Relaxed crystal structures

K2MnF6 (P63mc), relaxed in PBE:
{"group": "P6_3mc", "cell": {"a": 5.835, "c": 9.569}, "sites": [["K", "2b", "1/3", "2/3", 0.89], ["K", "2a", 0, 0, 0.1168], ["Mn", "2b", "1/3", "2/3", 0.2751], ["F", "6c", 0.1823, 0.8177, 0.3811], ["F", "6c", 0.48, 0.52, 0.1631]]}

MnAlF5 (Cmcm), relaxed in PBE:
{"group": "Cmcm", "cell": {"a": 3.639, "b": 9.994, "c": 9.679}, "sites": [["Mn", "4a", 0, 0, 0], ["Al", "4c", 0, 0.2924, 0.25], ["F", "4c", 0, 0.8035, 0.25], ["F", "8f", 0, 0.1668, 0.1176], ["F", "8f", 0, 0.4245, 0.115]]}

Li2MgMnF6 (R3), relaxed in PBE:
{"group": "R3", "cell": {"a": 5.182, "c": 28.413}, "sites": [["Mn", "3a", 0, 0, 0], ["Mn", "3a", 0, 0, 0.2474], ["Mg", "3a", 0, 0, 0.4955], ["Mg", "3a", 0, 0, 0.7487], ["Li", "3a", 0, 0, 0.1423], ["Li", "3a", 0, 0, 0.3944], ["Li", "3a", 0, 0, 0.6437], ["Li", "3a", 0, 0, 0.8892], ["F", "9b", 0.9718, 0.6303, 0.0354], ["F", "9b", 0.3614, 0.0188, 0.2828], ["F", "9b", 0.9789, 0.6548, 0.5303], ["F", "9b", 0.3528, 0.0307, 0.7832]]}

KMnZrF7 (Cmcm), relaxed in PBE:
{"group": "Cmcm", "cell": {"a": 6.74, "b": 10.982, "c": 8.326}, "sites": [["K", "4a", 0, 0, 0], ["Mn", "4c", 0, 0.3083, 0.25], ["Zr", "4c", 0, 0.6917, 0.25], ["F", "4c", 0, 0.5047, 0.25], ["F", "8g", 0.3181, 0.3496, 0.25], ["F", "8g", 0.1986, 0.1409, 0.25], ["F", "8f", 0, 0.2982, 0.9942]]}

Be2MnF6 (C2), relaxed in PBE:
{"group": "I2", "cell": {"a": 7.454, "b": 5.094, "c": 16.519, "beta": 89.55}, "sites": [["Mn", "4c", 0.1517, 0.01, 0.0967], ["Be", "4c", 0.8638, 0.9643, 0.2616], ["Be", "4c", 0.0759, 1.0239, 0.4148], ["F", "2a", 0, -0.0367, 0], ["F", "2b", 0, 0.943, 0.5], ["F", "4c", 1.0186, 0.9262, 0.1991], ["F", "4c", 0.9363, -0.0632, 0.3498], ["F", "4c", 0.7829, 0.2474, 0.2508], ["F", "4c", 0.239, 0.3848, 0.0996], ["F", "4c", 0.3887, 0.8237, 0.0897]]}

BeMnF4 (I-4), relaxed in PBE:
{"group": "I-4", "cell": {"a": 5.513, "c": 8.047}, "sites": [["Mn", "2a", 0, 0, 0], ["Be", "2c", 0, 0.5, 0.25], ["F", "8g", 0.0928, 0.2864, 0.1389]]}

Li2MgMnF6 (Pc), relaxed in PBE:
{"group": "Pc", "cell": {"a": 5.601, "b": 5.195, "c": 7.611, "beta": 95.88}, "sites": [["Mn", "2a", 0, -0.002, 0], ["Mg", "2a", 0.5025, 0.5016, 0.4932], ["Li", "2a", 0.4269, 0.0028, 0.2832], ["Li", "2a", 0.9201, 0.4966, 0.7886], ["F", "2a", 0.688, 0.1974, 0.8987], ["F", "2a", 0.8401, 0.6433, 0.0529], ["F", "2a", 0.0449, 0.1613, 0.2483], ["F", "2a", 0.2018, 0.684, 0.401], ["F", "2a", 0.3596, 0.1652, 0.554], ["F", "2a", 0.5361, 0.6483, 0.7418]]}

Li2CaMnF6 (R3), relaxed in PBE:
{"group": "R3", "cell": {"a": 5.397, "c": 30.833}, "sites": [["Mn", "3a", 0, 0, 0], ["Mn", "3a", 0, 0, 0.252], ["Ca", "3a", 0, 0, 0.5038], ["Ca", "3a", 0, 0, 0.7516], ["Li", "3a", 0, 0, 0.1407], ["Li", "3a", 0, 0, 0.3542], ["Li", "3a", 0, 0, 0.6451], ["Li", "3a", 0, 0, 0.8928], ["F", "9b", 0.984, 0.649, 0.0333], ["F", "9b", 0.3325, 0.0127, 0.2928], ["F", "9b", 0.9891, 0.6399, 0.5444], ["F", "9b", 0.3386, -0.005, 0.793]]}

LiMnAlF6 (R3), relaxed in PBE:
{"group": "R3", "cell": {"a": 5.143, "c": 27.347}, "sites": [["Mn", "3a", 0, 0, 0], ["Mn", "3a", 0, 0, 0.2391], ["Al", "3a", 0, 0, 0.4878], ["Al", "3a", 0, 0, 0.7463], ["Li", "3a", 0, 0, 0.6386], ["Li", "3a", 0, 0, 0.8896], ["F", "9b", 0.9251, 0.6274, 0.0386], ["F", "9b", 0.3589, 0.0258, 0.2791], ["F", "9b", 0.9829, 0.699, 0.5269], ["F", "9b", 0.3341, 0.0759, 0.7835]]}
